Relaxed structures: P21/m ZrSe3(001) on Pbca HfO2(010)

4 cells of ZrSe3(001) on 3 of HfO2(010), with [010] along [10-1]; the film is strained by +1.0% and −4.3% in the plane and +2.0% along its normal. The learned potential PET-MAD placed the film on the substrate, for up to three pairs of terminations. DFT then relaxed up to 6 Å on each side of the interface, with the rest of the substrate held and the rest of the film rigid, and the same atoms of each slab alone.

The interface (48 Hf, 96 O, 72 Se and 24 Zr atoms), relaxed in r2SCAN+rVV10:
240
Lattice="5.037 5.2138 0 -10.074 5.2138 0 0 0 60.48" pbc="T T F"
O -2.98 3.417 6.646
O 2.057 3.417 6.646
O -5.501 4.408 6.649
O -0.464 4.408 6.649
O -2.98 8.63 6.646
O -5.501 9.621 6.649
Hf -1.346 2.945 7.654
Hf -8.902 4.876 7.653
Hf -3.865 4.876 7.653
Hf 1.172 4.876 7.653
Hf -6.383 8.159 7.654
Hf -1.346 8.159 7.654
O -0.033 1.41 8.462
O -7.588 6.411 8.461
O -2.551 6.411 8.461
O 2.486 6.411 8.461
O -5.07 6.624 8.462
O -0.033 6.624 8.462
O -7.517 3.921 9.074
O -4.999 3.901 9.075
O -2.48 3.921 9.074
O 0.038 3.9 9.075
O 2.557 3.92 9.074
O -4.999 9.114 9.075
Hf -3.766 2.375 9.91
Hf 1.271 2.375 9.91
Hf -6.284 5.445 9.91
Hf -1.247 5.445 9.91
Hf 3.79 5.445 9.91
Hf -3.766 7.589 9.91
O 0.634 0.657 10.852
O -1.885 1.951 10.854
O -4.403 5.871 10.852
O 0.634 5.871 10.852
O -6.922 7.165 10.854
O -1.885 7.165 10.854
O -4.382 3.249 11.668
O 0.655 3.249 11.668
O -6.901 4.573 11.668
O -1.864 4.573 11.668
O 3.173 4.573 11.668
O -4.382 8.463 11.668
Hf -1.23 2.79 12.609
Hf -8.786 5.031 12.609
Hf -3.749 5.031 12.609
Hf 1.288 5.031 12.609
Hf -6.267 8.004 12.609
Hf -1.23 8.004 12.609
O -0.012 1.242 13.523
O -2.531 1.365 13.523
O -5.049 6.456 13.523
O -0.012 6.456 13.523
O -7.568 6.579 13.523
O -2.531 6.578 13.523
O -2.506 3.849 13.992
O 2.531 3.849 13.992
O -5.025 3.972 13.992
O 0.012 3.972 13.992
O -2.506 9.063 13.992
O -5.025 9.185 13.992
Hf -3.807 2.424 14.906
Hf 1.23 2.424 14.906
Hf -6.325 5.397 14.906
Hf -1.288 5.397 14.906
Hf 3.749 5.397 14.906
Hf -3.807 7.638 14.906
O -0.662 1.962 15.84
O -8.218 5.859 15.84
O -3.181 5.859 15.84
O 1.856 5.859 15.84
O -5.699 7.176 15.84
O -0.662 7.176 15.84
O -3.181 3.252 16.659
O 1.856 3.252 16.659
O -5.699 4.569 16.659
O -0.662 4.569 16.659
O 4.375 4.569 16.659
O -3.181 8.466 16.659
Hf -1.288 2.79 17.593
Hf -8.844 5.031 17.593
Hf -3.807 5.031 17.593
Hf 1.23 5.031 17.593
Hf -6.325 8.004 17.593
Hf -1.288 8.004 17.593
O 0.012 1.365 18.507
O -7.543 6.456 18.507
O -2.506 6.456 18.507
O 2.531 6.456 18.507
O -5.025 6.579 18.507
O 0.012 6.578 18.507
O -5.049 3.849 18.976
O -0.012 3.849 18.976
O -7.568 3.972 18.976
O -2.531 3.972 18.976
O 2.506 3.972 18.976
O -5.049 9.063 18.976
Hf -3.749 2.424 19.89
Hf 1.288 2.424 19.89
Hf -6.267 5.397 19.89
Hf -1.23 5.397 19.89
Hf 3.807 5.397 19.89
Hf -3.749 7.638 19.89
O -1.856 1.967 20.824
O -4.369 5.849 20.817
O -9.412 5.854 20.822
O 0.663 5.853 20.823
O -6.886 7.186 20.816
O -1.856 7.18 20.82
O -4.395 3.258 21.641
O 0.643 3.26 21.643
O -6.91 4.559 21.641
O -1.877 4.561 21.644
O 3.16 4.565 21.644
O -4.396 8.477 21.637
Hf -1.249 2.828 22.584
Hf -8.806 4.989 22.581
Hf -3.767 4.99 22.578
Hf 1.274 4.992 22.587
Hf -1.247 8.036 22.578
Hf -6.281 8.051 22.583
O -2.48 1.315 23.432
O 0.036 1.296 23.422
O -7.519 6.537 23.388
O -4.993 6.506 23.403
O -2.485 6.526 23.416
O 0.039 6.503 23.417
O -2.557 3.795 24.017
O 2.487 3.805 24.027
O -5.072 4.019 24.014
O -0.035 4.02 24.011
O -2.553 9.001 23.998
O -5.07 9.243 24.009
Hf 1.181 2.279 24.841
Hf -6.385 5.53 24.798
Hf -1.355 5.527 24.827
Hf -3.87 2.284 24.86
Hf 3.708 5.548 24.861
Hf -3.867 7.499 24.86
O -8.104 5.904 25.729
O -5.605 7.091 25.743
O -0.497 1.864 25.816
O -3.057 5.96 25.795
O 2.017 5.986 25.817
O -0.541 7.052 25.782
Se -3.946 3.482 28.072
Se 0.04 4.614 28.109
Se -3.638 8.427 28.133
Se -5.348 10.057 28.163
Se -6.17 5.786 28.312
Se -7.823 7.468 28.257
Se -2.29 1.862 28.479
Se -1.605 6.255 28.484
Zr -1.957 4.056 29.949
Zr -8.284 5.348 29.895
Zr 0.567 6.654 29.949
Zr -5.731 7.937 29.895
Se -0.065 2.092 30.872
Se -6.369 3.405 30.868
Se 2.441 4.677 30.867
Se -3.863 5.994 30.873
Se -7.007 6.645 31.926
Se -4.485 9.249 31.92
Se -3.227 2.756 31.967
Se -0.687 5.34 31.969
Zr -1.335 0.783 32.891
Zr 1.184 3.39 32.891
Zr -5.113 4.693 32.891
Zr -2.594 7.3 32.891
Se 0.808 1.311 34.562
Se -0.944 2.856 34.591
Se 3.327 3.918 34.562
Se -7.241 4.159 34.591
Se -2.969 5.221 34.562
Se 1.574 5.463 34.591
Se -4.722 6.766 34.591
Se -0.451 7.828 34.562
Se -3.214 2.852 37.883
Se 1.34 3.108 37.904
Se -4.956 4.412 37.904
Se -0.696 5.459 37.883
Se 3.859 5.715 37.904
Se -6.992 6.762 37.883
Se -2.438 7.018 37.904
Se -4.474 9.369 37.883
Zr 0.953 1.021 39.58
Zr 3.471 3.628 39.58
Zr -2.825 4.932 39.58
Zr -0.306 7.539 39.58
Se -0.936 2.977 40.527
Se -7.233 4.28 40.527
Se 1.582 5.584 40.527
Se -4.714 6.887 40.527
Se 2.215 2.325 41.6
Se -4.082 3.628 41.6
Se 4.733 4.932 41.6
Se -1.563 6.235 41.6
Zr -2.195 1.673 42.547
Zr 0.323 4.28 42.547
Zr -5.973 5.584 42.547
Zr -3.455 8.191 42.547
Se -0.052 2.201 44.218
Se -6.348 3.505 44.218
Se -1.805 3.747 44.248
Se 2.467 4.808 44.218
Se -8.101 5.05 44.248
Se -3.83 6.112 44.218
Se 0.714 6.353 44.248
Se -5.582 7.657 44.248
Se 2.222 2.439 47.539
Se -4.075 3.743 47.539
Se 4.74 5.046 47.539
Se -1.556 6.349 47.539
Se -2.039 1.392 47.56
Se 0.48 3.999 47.56
Se -5.817 5.302 47.56
Se -3.298 7.909 47.56
Zr 0.092 1.912 49.236
Zr -6.204 3.215 49.236
Zr 2.611 4.519 49.236
Zr -3.685 5.822 49.236
Se -1.796 3.867 50.192
Se -8.092 5.17 50.192
Se 0.723 6.474 50.192
Se -5.574 7.777 50.192
Se -1.167 0.608 51.244
Se 1.352 3.215 51.244
Se -4.944 4.519 51.244
Se -2.426 7.125 51.244
Zr -3.058 2.564 52.21
Zr -0.539 5.171 52.21
Zr -6.836 6.475 52.21
Zr -4.317 9.082 52.21
Se -0.946 3.057 53.879
Se -7.242 4.361 53.879
Se -2.639 4.681 53.886
Se 1.573 5.664 53.879
Se -8.936 5.984 53.886
Se -4.724 6.968 53.879
Se -0.121 7.288 53.886
Se -6.417 8.591 53.886

The strained slab of P21/m ZrSe3(001) alone (72 Se and 24 Zr atoms), relaxed in r2SCAN+rVV10:
96
Lattice="5.037 5.2138 0 -10.074 5.2138 0 0 0 40.32" pbc="T T F"
Se -4.09 3.541 7.347
Se -1.572 6.148 7.347
Se -7.868 7.451 7.347
Se -3.645 8.44 7.35
Se -5.35 10.058 7.347
Se -2.386 1.922 7.35
Se 0.133 4.529 7.35
Se -6.163 5.833 7.35
Zr -1.979 4.036 9.019
Zr -8.275 5.34 9.019
Zr 0.539 6.643 9.02
Zr -5.757 7.946 9.019
Se -0.091 2.081 9.967
Se -6.387 3.384 9.967
Se 2.428 4.688 9.967
Se -3.869 5.991 9.967
Se -3.238 2.732 11.043
Se -0.72 5.339 11.043
Se -7.016 6.643 11.043
Se -4.498 9.249 11.043
Zr -1.351 0.777 11.987
Zr 1.168 3.384 11.987
Zr -5.129 4.687 11.987
Zr -2.61 7.294 11.987
Se 0.792 1.304 13.658
Se -0.96 2.85 13.688
Se 3.311 3.911 13.658
Se -7.256 4.153 13.688
Se -2.985 5.215 13.658
Se 1.558 5.456 13.688
Se -4.738 6.76 13.688
Se -0.467 7.822 13.658
Se -3.23 2.846 16.979
Se 1.324 3.102 17
Se -4.972 4.405 17
Se -0.712 5.453 16.979
Se 3.843 5.709 17
Se -7.008 6.756 16.979
Se -2.454 7.012 17
Se -4.49 9.363 16.979
Zr 0.937 1.015 18.676
Zr 3.455 3.622 18.676
Zr -2.841 4.925 18.676
Zr -0.323 7.532 18.676
Se -0.952 2.971 19.623
Se -7.249 4.274 19.623
Se 1.566 5.578 19.623
Se -4.73 6.881 19.623
Se 2.199 2.318 20.696
Se -4.098 3.622 20.696
Se 4.717 4.925 20.696
Se -1.579 6.229 20.696
Zr -2.211 1.667 21.643
Zr 0.307 4.274 21.643
Zr -5.989 5.578 21.643
Zr -3.471 8.184 21.643
Se -0.068 2.195 23.314
Se -6.364 3.498 23.314
Se -1.821 3.74 23.344
Se 2.451 4.802 23.314
Se -8.117 5.044 23.344
Se -3.846 6.105 23.314
Se 0.698 6.347 23.344
Se -5.598 7.651 23.344
Se 2.206 2.433 26.635
Se -4.091 3.736 26.635
Se 4.724 5.04 26.635
Se -1.572 6.343 26.635
Se -2.055 1.386 26.656
Se 0.464 3.992 26.656
Se -5.833 5.296 26.656
Se -3.314 7.903 26.656
Zr 0.076 1.906 28.332
Zr 2.595 4.512 28.332
Zr -3.701 5.816 28.332
Zr -1.183 8.423 28.332
Se -1.812 3.861 29.288
Se -8.108 5.164 29.288
Se 0.707 6.467 29.288
Se -5.59 7.771 29.288
Se 1.336 3.209 30.34
Se -4.96 4.512 30.34
Se 3.854 5.816 30.34
Se -2.442 7.119 30.34
Zr -3.074 2.558 31.306
Zr -0.555 5.165 31.306
Zr -6.852 6.468 31.306
Zr -4.333 9.075 31.306
Se -0.962 3.051 32.975
Se -7.258 4.354 32.975
Se -2.655 4.674 32.983
Se 1.557 5.658 32.975
Se -8.952 5.978 32.983
Se -4.74 6.961 32.975
Se -0.137 7.281 32.983
Se -6.433 8.585 32.983
